Relaxed structures: P4/nmm Bi2OS2(001) on I4/mmm Ba2SnO4(001)

1 cell of Bi2OS2(001) on 1 of Ba2SnO4(001), with [010] along [010]; the film is strained by +4.9% and +4.9% in the plane and −2.6% along its normal. The learned potential PET-MAD placed the film on the substrate, for up to three pairs of terminations. DFT then relaxed up to 6 Å on each side of the interface, with the rest of the substrate held and the rest of the film rigid, and the same atoms of each slab alone.

The interface (6 Ba, 8 Bi, 16 O, 8 S and 3 Sn atoms), relaxed in r2SCAN+rVV10:
41
Lattice="4.1438 0 0 0 4.1438 0 0 0 57.6" pbc="T T F"
O 4.139 0.004 6.817
Ba 2.072 2.072 6.914
O 2.069 0.001 8.859
Sn 4.14 0.001 8.856
O 4.142 2.074 8.859
Ba 2.067 2.071 10.801
O 4.143 0.005 10.925
O 2.072 2.072 13.421
Ba 0 0 13.546
O 2.072 0 15.492
O 0 2.072 15.492
Sn 2.072 2.072 15.492
Ba 0 0 17.439
O 2.072 2.072 17.563
O 0.003 4.141 20.067
Ba 2.076 2.068 20.184
O 0.006 2.069 22.126
Sn 0.003 4.141 22.136
O 2.076 4.14 22.127
Ba 2.067 2.069 24.048
O 0.005 4.14 24.2
Bi 4.118 4.13 27.142
S 1.771 2.086 27.216
S 3.862 0.039 29.623
Bi 1.539 2.29 30.921
O 1.686 0.103 32.118
O 3.759 2.178 32.116
Bi 3.607 0.219 33.297
S 1.772 2.12 34.601
Bi 1.872 2.075 37.094
S 3.716 0.133 37.353
S 1.664 2.222 40.393
Bi 3.945 4.133 40.687
S 3.845 0.048 43.175
Bi 1.539 2.29 44.482
O 1.686 0.103 45.678
O 3.759 2.178 45.677
Bi 3.607 0.219 46.858
S 1.775 2.11 48.145
Bi 2.013 2.051 50.607
S 3.732 0.009 50.776

The strained slab of P4/nmm Bi2OS2(001) alone (8 Bi, 4 O and 8 S atoms), relaxed in r2SCAN+rVV10:
20
Lattice="4.1438 0 0 0 4.1438 0 0 0 38.4" pbc="T T F"
S 1.817 2.245 7.316
Bi 3.926 3.963 7.483
S 3.853 0.043 9.945
Bi 1.539 2.288 11.229
O 1.686 0.102 12.425
O 3.759 2.177 12.424
Bi 3.607 0.218 13.605
S 1.772 2.119 14.909
Bi 1.872 2.074 17.401
S 3.716 0.132 17.661
S 1.664 2.221 20.701
Bi 3.945 4.132 20.995
S 3.845 0.047 23.483
Bi 1.539 2.288 24.79
O 1.686 0.102 25.986
O 3.759 2.177 25.984
Bi 3.607 0.218 27.165
S 1.775 2.109 28.453
Bi 2.013 2.05 30.914
S 3.732 0.008 31.084
